Relaxed point defects in ZrN4Si2 (P-3m1)

Each is one defect in a periodic cell, named by the atoms that it adds and removes. Nearby atoms may have rearranged, and its site needn't be the most stable one. Unless it was free, the lattice is the bulk crystal's, which may come from another functional.

C in place of one N atom (CN47Si24Zr12, charge -1), loosely relaxed in r2SCAN+rVV10:
84
Lattice="0 0 9.6246 9.1274 5.2697 0 0 10.5394 0" pbc="T T T"
Zr 0.003 0.024 0.007
Zr 1.503 2.625 0.004
Zr 6.091 5.275 0.011
Zr 7.627 7.899 0.01
Zr 3.038 10.543 0.012
Zr 9.125 10.529 0.011
C 0.004 1.756 1.222
N 1.533 4.413 1.247
N 4.562 4.389 1.24
N 0.003 7.028 1.237
N 3.046 7.024 1.232
N 6.064 7.026 1.248
N 1.536 9.635 1.247
N 4.569 9.659 1.239
N 7.594 9.682 1.25
N 3.07 12.294 1.247
N 6.085 12.295 1.232
N 7.595 14.909 1.247
Si 1.515 4.393 2.981
Si 4.556 4.387 2.974
Si 7.6 4.391 2.981
Si 3.042 7.024 2.965
Si 6.083 7.02 2.982
Si 9.125 7.025 3.015
Si 1.525 9.662 2.982
Si 4.567 9.657 2.974
Si 7.609 9.663 2.984
Si 3.041 12.289 2.981
Si 6.083 12.295 2.965
Si 9.126 12.3 2.973
N 3.036 3.509 3.438
N 6.076 3.508 3.434
N 4.556 6.143 3.435
N 1.519 6.154 3.434
N 3.047 8.777 3.434
N 6.086 8.78 3.438
N 4.567 11.412 3.435
N 7.603 11.424 3.435
N 9.126 14.054 3.437
N 7.588 6.136 3.475
N 9.125 8.799 3.476
N 1.534 11.407 3.475
N 0.004 1.757 6.179
N 3.051 1.761 6.183
N 1.53 4.394 6.182
N 4.574 4.396 6.183
N 0.004 7.021 6.184
N 3.046 7.027 6.194
N 6.085 7.03 6.181
N 1.525 9.657 6.183
N 4.562 9.666 6.184
N 7.605 9.663 6.182
N 6.089 12.297 6.194
N 7.612 14.928 6.182
Si 0.002 3.516 6.639
Si 3.05 3.517 6.643
Si 1.524 6.145 6.65
Si 7.607 6.148 6.641
Si 4.57 6.151 6.648
Si 0.002 8.778 6.644
Si 3.043 8.785 6.649
Si 6.083 8.785 6.643
Si 1.527 11.417 6.64
Si 7.609 11.415 6.648
Si 6.092 14.056 6.648
Si 4.565 11.42 6.65
N 0 3.526 8.368
N 3.066 3.527 8.37
N 1.518 6.137 8.385
N 7.591 6.14 8.369
N 4.569 6.153 8.383
N 3.037 8.787 8.384
N 6.062 8.791 8.37
N 1.535 11.409 8.369
N 4.556 11.418 8.385
N 7.607 11.408 8.383
N 9.124 14.024 8.372
N 6.093 14.056 8.383
Zr 4.558 2.639 9.618
Zr 3.043 5.265 9.619
Zr 1.521 7.913 9.619
Zr 4.573 7.904 9.619
Zr 6.095 10.531 9.62
Zr 7.607 13.18 9.619

C in place of one N atom (CN47Si24Zr12, charge +1), loosely relaxed in r2SCAN+rVV10:
84
Lattice="0 0 9.6246 9.1274 5.2697 0 0 10.5394 0" pbc="T T T"
Zr 3.024 5.274 0.004
Zr 6.078 5.285 0.006
Zr 4.521 7.904 0.043
Zr 9.111 10.538 0.005
Zr 6.063 10.579 0.041
Zr 7.597 13.186 0.002
Zr 0.003 0.002 0.063
Zr 1.524 2.63 0.06
N 4.583 4.387 1.225
N 0.014 7.014 1.225
N 3.058 6.995 1.239
N 6.154 7.045 1.234
N 1.574 9.56 1.177
N 7.627 9.594 1.234
N 4.555 9.666 1.24
N 3.157 12.303 1.177
N 6.121 12.3 1.239
N 1.499 4.376 1.256
N 7.608 4.417 1.256
N 0.557 1.438 1.736
Si 3.086 1.824 2.908
Si 1.482 9.586 2.907
Si 1.493 4.408 2.996
Si 4.553 4.417 2.967
Si 7.576 4.404 2.996
Si 3.014 7.027 2.982
Si 6.027 7.053 2.976
Si 4.526 9.681 2.98
Si 7.552 9.695 2.976
Si 6.069 12.317 2.982
Si 9.098 12.289 2.967
C 1.385 0.954 3.061
Si 8.962 7.119 3.325
N 6.06 3.529 3.438
N 3.037 3.555 3.415
N 1.493 6.157 3.437
N 4.53 6.165 3.418
N 3.012 8.776 3.425
N 6.041 8.806 3.433
N 4.552 11.443 3.424
N 7.572 11.434 3.418
N 9.086 14.032 3.416
N 7.489 6.171 3.506
N 9.045 8.868 3.505
N 3.033 1.751 6.185
N 1.515 4.389 6.182
N 4.551 4.392 6.201
N 7.608 4.404 6.183
N 3.037 7.025 6.181
N 6.082 7.027 6.206
N 9.124 7.031 6.153
N 1.525 9.677 6.183
N 4.571 9.66 6.173
N 7.607 9.668 6.205
N 6.086 12.306 6.182
N 9.123 12.312 6.201
Si 0.002 3.523 6.648
Si 3.031 3.508 6.644
Si 6.084 3.521 6.634
Si 1.516 6.149 6.633
Si 7.602 6.145 6.648
Si 0.001 8.799 6.644
Si 3.049 8.78 6.627
Si 6.085 8.786 6.615
Si 4.571 11.417 6.626
Si 1.523 0.879 6.668
Si 4.552 6.148 6.655
Si 7.602 11.43 6.654
N 1.495 0.89 8.4
N 0.031 3.479 8.398
N 3.021 3.477 8.395
N 6.125 3.536 8.371
N 1.522 6.1 8.369
N 4.558 6.146 8.396
N 7.652 6.137 8.399
N 0.021 8.817 8.395
N 3.081 8.768 8.366
N 6.098 8.776 8.379
N 4.595 11.391 8.365
N 7.603 11.421 8.395
Zr 7.522 7.952 9.491
Zr 4.557 2.663 9.57
Zr 1.493 7.895 9.569
Zr 3.039 10.542 9.584

C in place of one N atom (CN47Si24Zr12, charge +3), loosely relaxed in r2SCAN+rVV10:
84
Lattice="0 0 9.6246 9.1274 5.2697 0 0 10.5394 0" pbc="T T T"
Zr 0.017 5.266 0.025
Zr 3.079 5.299 0.03
Zr 1.538 7.893 0.009
Zr 4.57 7.935 0.02
Zr 3.048 10.555 0.026
Zr 6.086 10.552 0.01
Zr 4.609 13.192 0.03
Zr 7.63 13.168 0.026
N 2.984 1.782 1.218
N 1.517 4.327 1.217
N 4.647 4.439 1.228
N 7.628 9.59 1.189
N 1.471 9.712 1.187
N 3.07 7.028 1.253
N 0.002 7.057 1.256
N 4.592 9.647 1.256
N 6.097 12.313 1.253
C 7.888 6.309 1.403
N 7.75 4.814 1.467
N 6.526 6.936 1.469
Si 1.472 9.64 2.936
Si 7.565 9.627 2.938
Si 3 1.761 2.964
Si 1.505 4.351 2.964
Si 4.56 4.388 2.977
Si 3.007 7.019 3.009
Si 4.52 9.66 3.008
Si 6.061 12.267 3.01
Si 9.106 12.257 3.008
Si 8.983 6.941 3.177
Si 6.06 7.023 3.229
Si 7.592 14.908 3.229
N 1.435 0.868 3.373
N 3.032 3.506 3.416
N 1.496 6.104 3.422
N 9.078 8.711 3.372
N 2.991 8.782 3.417
N 4.514 11.416 3.422
N 7.58 11.372 3.417
N 4.528 6.146 3.453
N 6.039 8.794 3.475
N 6.066 14.021 3.453
N 9.115 14.005 3.476
N 7.523 6.098 3.88
N 0.044 1.781 6.103
N 6.046 7.062 6.116
N 7.619 14.878 6.116
N 1.544 4.404 6.167
N 4.585 4.403 6.195
N 0.018 7.015 6.191
N 3.05 7.036 6.201
N 1.539 9.661 6.193
N 4.564 9.682 6.19
N 7.616 9.676 6.193
N 3.066 12.308 6.167
N 6.098 12.297 6.202
Si 7.604 6.146 6.41
Si 0.023 3.528 6.576
Si 3.062 3.523 6.587
Si 1.538 6.152 6.649
Si 4.565 6.164 6.634
Si 0.012 8.765 6.597
Si 6.077 8.802 6.594
Si 1.546 11.428 6.575
Si 6.101 14.046 6.634
Si 3.061 8.788 6.65
Si 4.577 11.429 6.65
Si 7.62 11.43 6.653
N 7.597 6.144 8.187
N 0.032 3.538 8.342
N 1.559 11.431 8.341
N 3.051 3.517 8.365
N 6.103 3.533 8.399
N 1.542 6.153 8.397
N 4.589 6.155 8.4
N 3.112 8.763 8.418
N 6.066 8.775 8.361
N 4.581 11.433 8.399
N 7.623 11.49 8.421
N 9.11 14.037 8.364
Zr 7.623 7.93 9.386
Zr 0.029 10.542 9.384
Zr 1.627 2.693 9.47
Zr 6.135 5.298 9.513

C in place of one N atom (CN47Si24Zr12, atomic moments summing to 0.6 μB), loosely relaxed in r2SCAN+rVV10:
84
Lattice="0 0 9.6246 9.1274 5.2697 0 0 10.5394 0" pbc="T T T"
Zr 0.002 5.268 0.008
Zr 3.053 5.277 0.001
Zr 6.094 5.273 0.01
Zr 1.532 7.905 0.005
Zr 4.569 7.906 0.001
Zr 3.046 10.537 0.008
Zr 6.09 10.544 0.005
Zr 4.577 13.179 0
Zr 7.61 13.179 0.001
N 3.041 1.758 1.236
N 1.523 4.389 1.237
N 4.561 4.389 1.24
N 0.001 7.026 1.239
N 3.035 7.03 1.241
N 6.074 7.027 1.245
N 7.616 9.636 1.247
N 1.505 9.682 1.247
N 4.565 9.66 1.241
N 6.084 12.285 1.241
N 7.602 14.918 1.246
C 0.008 1.759 1.278
Si 1.517 4.391 2.976
Si 4.556 4.386 2.982
Si 7.596 4.385 2.986
Si 3.037 7.023 2.981
Si 6.076 7.019 2.985
Si 1.516 9.653 2.989
Si 4.561 9.657 2.98
Si 7.597 9.66 2.989
Si 3.04 12.292 2.974
Si 6.079 12.292 2.981
Si 9.123 12.295 2.979
Si 9.118 7.02 3.098
N 3.034 3.508 3.435
N 6.073 3.505 3.435
N 1.515 6.147 3.434
N 4.552 6.141 3.435
N 3.04 8.777 3.434
N 6.079 8.778 3.441
N 4.56 11.413 3.434
N 7.6 11.418 3.434
N 9.121 14.049 3.441
N 7.578 6.131 3.49
N 9.119 8.799 3.474
N 1.531 11.401 3.474
N 0.007 1.759 6.169
N 1.532 4.398 6.184
N 4.577 4.398 6.179
N 0.005 7.027 6.19
N 3.048 7.029 6.192
N 6.086 7.029 6.181
N 1.528 9.66 6.183
N 4.568 9.663 6.19
N 7.61 9.665 6.182
N 3.055 12.3 6.184
N 6.091 12.297 6.192
N 7.611 14.929 6.181
Si 0.006 3.519 6.629
Si 3.056 3.52 6.623
Si 7.607 6.147 6.63
Si 1.526 6.152 6.646
Si 4.569 6.151 6.646
Si 0.003 8.785 6.633
Si 3.046 8.784 6.648
Si 6.089 8.782 6.633
Si 1.53 11.418 6.631
Si 4.571 11.418 6.646
Si 7.61 11.418 6.649
Si 6.092 14.054 6.645
N 0.002 3.524 8.367
N 3.076 3.532 8.363
N 7.594 6.141 8.365
N 1.517 6.155 8.387
N 4.566 6.15 8.385
N 3.036 8.784 8.386
N 6.076 8.775 8.373
N 1.532 11.413 8.369
N 4.568 11.41 8.387
N 7.604 11.41 8.387
N 9.116 14.046 8.373
N 6.088 14.053 8.384
Zr 1.558 2.658 9.555
Zr 7.605 7.91 9.588
Zr 0.002 10.533 9.587

C in place of one N atom (CN47Si24Zr12, charge +2, atomic moments summing to 0.6 μB), loosely relaxed in r2SCAN+rVV10:
84
Lattice="0 0 9.6246 9.1274 5.2697 0 0 10.5394 0" pbc="T T T"
Zr 6.111 5.252 0.02
Zr 1.533 7.848 0.015
Zr 4.566 7.894 0.025
Zr 3.056 10.515 0.024
Zr 6.101 10.509 0.039
Zr 9.109 10.482 0.018
Zr 4.587 13.149 0.017
Zr 7.602 13.143 0.029
N 3.014 1.763 1.163
N 4.512 4.41 1.246
N 7.646 4.436 1.232
N 0.027 6.968 1.246
N 3.024 6.984 1.238
N 6.136 7.027 1.24
N 1.468 9.7 1.233
N 4.535 9.636 1.25
N 7.545 9.701 1.316
N 6.091 12.335 1.257
C 0.36 2.606 1.405
N 1.127 3.809 1.431
Si 3.029 1.764 2.914
Si 4.559 4.411 2.992
Si 7.617 4.402 2.976
Si 3.042 7.017 2.984
Si 6.083 7.053 2.985
Si 1.496 9.66 2.976
Si 4.535 9.663 2.999
Si 6.069 12.321 3.004
Si 9.105 12.284 2.99
Si 7.555 9.698 3.074
Si 0.002 1.863 3.179
Si 1.464 4.345 3.176
N 1.506 0.896 3.432
N 3.033 3.513 3.442
N 6.082 3.542 3.429
N 1.514 6.107 3.398
N 4.569 6.161 3.435
N 7.633 6.183 3.403
N 3.013 8.775 3.425
N 4.536 11.431 3.41
N 9.117 14.043 3.431
N 6.045 8.791 3.468
N 7.576 11.451 3.471
N 9.049 8.856 3.75
N 0.002 1.733 6.129
N 1.547 4.397 6.138
N 1.539 9.623 6.143
N 3.055 12.288 6.147
N 4.606 4.393 6.153
N 0.009 7.013 6.208
N 3.05 7.006 6.201
N 6.09 7.02 6.211
N 4.57 9.652 6.205
N 7.578 9.675 6.184
N 6.095 12.29 6.209
N 7.625 14.925 6.189
Si 3.083 3.519 6.53
Si 9.114 8.791 6.519
Si 1.534 11.38 6.52
Si 4.573 6.135 6.637
Si 7.611 6.139 6.634
Si 0.015 8.771 6.612
Si 6.108 14.043 6.65
Si 1.531 6.137 6.654
Si 3.057 8.762 6.651
Si 6.085 8.783 6.653
Si 4.572 11.409 6.65
Si 7.604 11.411 6.662
N 3.143 3.595 8.286
N 9.092 8.806 8.28
N 1.517 11.309 8.276
N 1.485 6.116 8.411
N 4.532 6.111 8.402
N 7.605 6.172 8.392
N 3.059 8.745 8.394
N 0.016 8.806 8.38
N 6.108 8.783 8.409
N 4.532 11.431 8.393
N 7.624 11.398 8.42
N 6.126 14.049 8.394
Zr 1.596 2.588 9.156
Zr 0.029 10.461 9.526
Zr 3.093 5.245 9.575
Zr 7.612 7.89 9.613
